Relaxed surfaces of BaLa2CdSe5 (I4/mcm)

Miller indices refer to the conventional cell with roughly a = 8.3 Å, c = 14.7 Å. A slab's termination, or an adsorbate's site, needn't be the most stable one. Unless it was free, the lattice is the bulk crystal's, which may come from another functional.

A (103) slab (12 Ba, 12 Cd, 24 La and 60 Se atoms), relaxed in r2SCAN+rVV10 with the first 38 atoms held:
108
Lattice="15.0597 0 0 4.5619 15.9372 0 0 0 28.5419" pbc="T T F"
Se 11.872 0.913 12.147
Se 14.153 8.881 12.147
Se 0.474 1.231 12.376
Se 2.755 9.199 12.376
La 12.29 6.469 12.82
La 14.571 14.437 12.82
Ba 3.201 3.394 13.209
Se 15.422 5.573 13.154
Cd 4.342 7.379 13.209
Ba 5.482 11.363 13.209
Se 17.703 13.542 13.154
Cd 6.623 15.347 13.209
Se 6.764 3.741 13.264
Se 9.045 11.71 13.264
La 9.895 2.844 13.598
La 12.176 10.812 13.598
Se 4.371 0.115 14.042
Se 6.652 8.084 14.042
Se 9.591 5.876 14.271
Se 11.872 13.845 14.271
Se 12.53 3.669 14.5
Se 14.811 11.637 14.5
La 7.006 0.94 14.943
La 9.287 8.909 14.943
Se 10.137 0.043 15.277
Ba 13.699 0.389 15.333
Cd 14.84 4.374 15.333
Se 12.418 8.011 15.277
Ba 15.98 8.358 15.333
Cd 17.121 12.342 15.333
Se 3.76 6.179 15.388
Se 6.041 14.148 15.388
La 6.892 5.284 15.722
La 9.173 13.252 15.722
Se 1.367 2.553 16.166
Se 3.648 10.522 16.166
Se 5.029 2.871 16.395
Se 7.31 10.84 16.395
Se 5.349 14.705 7.773
Se 7.667 0.044 7.931
Se 9.927 8.058 7.995
Se 9.527 12.251 8.836
La 6.618 12.36 8.832
Se 7.204 4.152 8.911
Se 16.11 9.254 8.895
Se 13.676 1.501 8.959
La 4.375 3.989 9.06
Ba 10.415 1.326 9.313
Cd 10.776 6.163 9.345
Ba 12.703 9.275 9.289
Cd 13.026 14.083 9.307
La 1.539 0.884 9.52
Se 1.491 3.956 9.714
La 3.913 9.151 9.672
Cd 6.907 1.716 9.832
Se 13.408 6.033 9.808
Cd 9.213 9.883 9.842
Se 15.668 13.994 9.811
Se 3.665 11.931 9.87
Se 6.631 9.605 10.311
Se 4.311 1.495 10.437
La 18.359 14.86 10.56
La 16.03 6.9 10.707
Se 4.2 6.272 10.786
Se 10.618 4.202 11.009
Se 12.919 12.13 10.988
Se 6.551 14.046 11.065
La 13.672 3.254 11.261
La 15.965 11.265 11.267
Ba 7.78 6.309 11.437
Ba 10.023 14.205 11.461
Se 8.146 0.672 11.933
Se 10.432 8.647 11.913
Se 8.75 3.106 16.628
Se 11.036 11.08 16.609
Ba 11.402 5.443 17.104
Ba 13.721 13.484 17.081
La 3.217 0.488 17.275
La 5.509 8.499 17.281
Se 8.563 7.551 17.533
Se 17.193 13.643 17.477
Se 10.824 15.559 17.553
La 3.151 4.852 17.835
Se 14.981 5.481 17.756
La 5.384 12.829 17.982
Se 14.87 10.258 18.105
Se 12.551 2.147 18.231
Cd 9.969 1.87 18.7
Se 5.773 5.719 18.733
Cd 12.275 10.037 18.71
Se 8.076 13.696 18.731
Se 5.018 15.759 18.672
Se 2.63 7.796 18.828
La 15.268 2.602 18.87
La 17.642 10.868 19.022
Cd 8.405 5.589 19.197
Ba 8.766 10.426 19.229
Cd 10.717 13.607 19.235
Ba 6.479 2.477 19.253
La 14.807 7.763 19.482
Se 3.071 2.498 19.647
Se 11.977 7.6 19.631
Se 5.506 10.251 19.583
La 17.125 15.33 19.71
Se 14.217 15.439 19.706
Se 9.254 3.695 20.546
Se 11.514 11.708 20.611
Se 18.395 12.984 20.769
